Relaxed structures from a DFT study of the etch step *PtF5 + *F → PtF6(g) (the Pt is an adatom, and takes F from the terrace) on Pt(111) with 0.9 F per nm² on its terrace

They can include metastable forms and reference structures, such as a clean host or a free molecule. Learned potentials proposed many of the starting structures, and made any amorphous part.

A slab (6 F and 65 Pt atoms), relaxed in r2SCAN+rVV10 with the first 32 atoms held:
71
Lattice="11.1024 0 0 -5.5512 9.615 0 0 0 22.5" pbc="T T F"
Pt 0 1.603 6
Pt 2.776 1.603 6
Pt 5.551 1.603 6
Pt 8.327 1.603 6
Pt -1.388 4.006 6
Pt 1.388 4.006 6
Pt 4.163 4.006 6
Pt 6.939 4.006 6
Pt -2.776 6.41 6
Pt 0 6.41 6
Pt 2.776 6.41 6
Pt 5.551 6.41 6
Pt -4.163 8.814 6
Pt -1.388 8.814 6
Pt 1.388 8.814 6
Pt 4.163 8.814 6
Pt 1.388 0.801 8.266
Pt 4.163 0.801 8.266
Pt 6.939 0.801 8.266
Pt 9.715 0.801 8.266
Pt 0 3.205 8.266
Pt 2.776 3.205 8.266
Pt 5.551 3.205 8.266
Pt 8.327 3.205 8.266
Pt -1.388 5.609 8.266
Pt 1.388 5.609 8.266
Pt 4.163 5.609 8.266
Pt 6.939 5.609 8.266
Pt -2.776 8.012 8.266
Pt 0 8.012 8.266
Pt 2.776 8.012 8.266
Pt 5.551 8.012 8.266
Pt 1.422 2.382 10.506
Pt 4.188 2.377 10.509
Pt 6.958 2.378 10.503
Pt -2.75 4.778 10.509
Pt 0.024 4.758 10.497
Pt 2.802 4.792 10.535
Pt 5.577 4.783 10.497
Pt -1.369 7.188 10.495
Pt 1.418 7.192 10.494
Pt 6.954 7.182 10.499
Pt -2.759 9.587 10.497
Pt 0.018 9.592 10.495
Pt 2.813 9.593 10.525
Pt 5.564 9.571 10.517
Pt -1.364 2.392 10.55
Pt 4.172 7.181 10.573
Pt 0.052 6.326 12.695
Pt 0.074 1.498 12.773
Pt 2.87 1.493 12.799
Pt 5.609 1.533 12.803
Pt 8.352 1.547 12.796
Pt 1.487 3.838 12.769
Pt -1.358 3.915 12.842
Pt 4.259 3.926 12.786
Pt 6.987 3.936 12.798
Pt 5.636 6.317 12.798
Pt -2.729 6.354 12.766
Pt 2.845 6.378 12.841
Pt -4.074 8.734 12.79
Pt -1.329 8.738 12.795
Pt 1.412 8.776 12.758
Pt 4.239 8.768 12.851
F 4.229 8.8 14.785
F 1.415 3.98 14.872
F -1.245 4.652 15.04
F 2.183 6.583 15
Pt 0.425 5.694 15.129
F -0.52 7.345 15.385
F 0.619 5.371 17.027

A slab (6 F and 65 Pt atoms), relaxed in r2SCAN+rVV10 with the first 32 atoms held:
71
Lattice="11.1024 0 0 -5.5512 9.615 0 0 0 25" pbc="T T F"
Pt 0 1.603 6
Pt 2.776 1.603 6
Pt 5.551 1.603 6
Pt 8.327 1.603 6
Pt -1.388 4.006 6
Pt 1.388 4.006 6
Pt 4.163 4.006 6
Pt 6.939 4.006 6
Pt -2.776 6.41 6
Pt 0 6.41 6
Pt 2.776 6.41 6
Pt 5.551 6.41 6
Pt -4.163 8.814 6
Pt -1.388 8.814 6
Pt 1.388 8.814 6
Pt 4.163 8.814 6
Pt 1.388 0.801 8.266
Pt 4.163 0.801 8.266
Pt 6.939 0.801 8.266
Pt 9.715 0.801 8.266
Pt 0 3.205 8.266
Pt 2.776 3.205 8.266
Pt 5.551 3.205 8.266
Pt 8.327 3.205 8.266
Pt -1.388 5.609 8.266
Pt 1.388 5.609 8.266
Pt 4.163 5.609 8.266
Pt 6.939 5.609 8.266
Pt -2.776 8.012 8.266
Pt 0 8.012 8.266
Pt 2.776 8.012 8.266
Pt 5.551 8.012 8.266
Pt 1.422 2.382 10.506
Pt 4.188 2.377 10.509
Pt 6.958 2.377 10.503
Pt -2.75 4.777 10.509
Pt 0.024 4.758 10.498
Pt 2.803 4.792 10.535
Pt 5.577 4.783 10.497
Pt -1.368 7.188 10.495
Pt 1.418 7.191 10.494
Pt 6.953 7.182 10.499
Pt -2.759 9.586 10.496
Pt 0.017 9.592 10.495
Pt 2.813 9.592 10.525
Pt 5.565 9.571 10.517
Pt -1.364 2.391 10.551
Pt 4.172 7.181 10.574
Pt 0.052 6.323 12.695
Pt 0.075 1.495 12.772
Pt 2.871 1.491 12.799
Pt 5.609 1.531 12.803
Pt 8.351 1.545 12.795
Pt 1.488 3.835 12.77
Pt -1.357 3.912 12.843
Pt 4.259 3.925 12.786
Pt 6.987 3.935 12.798
Pt 5.635 6.315 12.799
Pt -2.729 6.353 12.766
Pt 2.845 6.376 12.841
Pt -4.074 8.732 12.789
Pt -1.329 8.736 12.795
Pt 1.412 8.773 12.758
Pt 4.238 8.766 12.853
F 4.229 8.811 14.786
F 1.418 3.977 14.872
F -1.243 4.64 15.035
F 2.179 6.584 15.005
Pt 0.424 5.69 15.129
F -0.525 7.338 15.385
F 0.616 5.364 17.027

A molecule (6 F and 1 Pt atoms, net moment 2 μB), relaxed in r2SCAN+rVV10:
7
pbc="F F F"
Pt 0 0 0
F -1.432 -0.196 -1.168
F 1.432 0.196 1.168
F 0.991 0.865 -1.312
F -0.991 -0.866 1.312
F 0.676 -1.624 -0.603
F -0.676 1.624 0.603

A slab (6 F and 65 Pt atoms), relaxed in r2SCAN+rVV10 with the first 32 atoms held:
71
Lattice="11.1024 0 0 -5.5512 9.615 0 0 0 25" pbc="T T F"
Pt 0 1.603 6
Pt 2.776 1.603 6
Pt 5.551 1.603 6
Pt 8.327 1.603 6
Pt -1.388 4.006 6
Pt 1.388 4.006 6
Pt 4.163 4.006 6
Pt 6.939 4.006 6
Pt -2.776 6.41 6
Pt 0 6.41 6
Pt 2.776 6.41 6
Pt 5.551 6.41 6
Pt -4.163 8.814 6
Pt -1.388 8.814 6
Pt 1.388 8.814 6
Pt 4.163 8.814 6
Pt 1.388 0.801 8.266
Pt 4.163 0.801 8.266
Pt 6.939 0.801 8.266
Pt 9.715 0.801 8.266
Pt 0 3.205 8.266
Pt 2.776 3.205 8.266
Pt 5.551 3.205 8.266
Pt 8.327 3.205 8.266
Pt -1.388 5.609 8.266
Pt 1.388 5.609 8.266
Pt 4.163 5.609 8.266
Pt 6.939 5.609 8.266
Pt -2.776 8.012 8.266
Pt 0 8.012 8.266
Pt 2.776 8.012 8.266
Pt 5.551 8.012 8.266
Pt 0.002 0 10.497
Pt 2.772 0 10.497
Pt -1.382 2.399 10.494
Pt 1.387 2.399 10.496
Pt 4.156 2.399 10.494
Pt 6.938 2.404 10.506
Pt -0.001 4.815 10.522
Pt 2.774 4.815 10.521
Pt 5.551 4.805 10.506
Pt 8.325 4.806 10.507
Pt -4.164 7.216 10.495
Pt -1.381 7.205 10.522
Pt 1.388 7.21 10.546
Pt 4.156 7.206 10.52
Pt 0.006 9.608 10.521
Pt 2.769 9.609 10.52
Pt 0.001 1.596 12.794
Pt 2.77 1.597 12.795
Pt 5.535 1.626 12.783
Pt 8.338 1.625 12.783
Pt -1.408 3.976 12.785
Pt 1.384 3.957 12.771
Pt 4.178 3.977 12.783
Pt 6.937 4.002 12.799
Pt -2.809 6.403 12.785
Pt -0.047 6.379 12.804
Pt 2.813 6.378 12.801
Pt 5.578 6.403 12.783
Pt -4.166 8.812 12.795
Pt -1.429 8.831 12.771
Pt 4.2 8.831 12.769
Pt 1.383 8.858 12.801
F -0.071 6.367 14.897
F 2.852 6.37 14.894
F 1.391 8.898 14.894
Pt 1.391 7.212 15.995
F 1.393 5.642 17.029
F 0.032 7.997 17.028
F 2.752 7.999 17.026
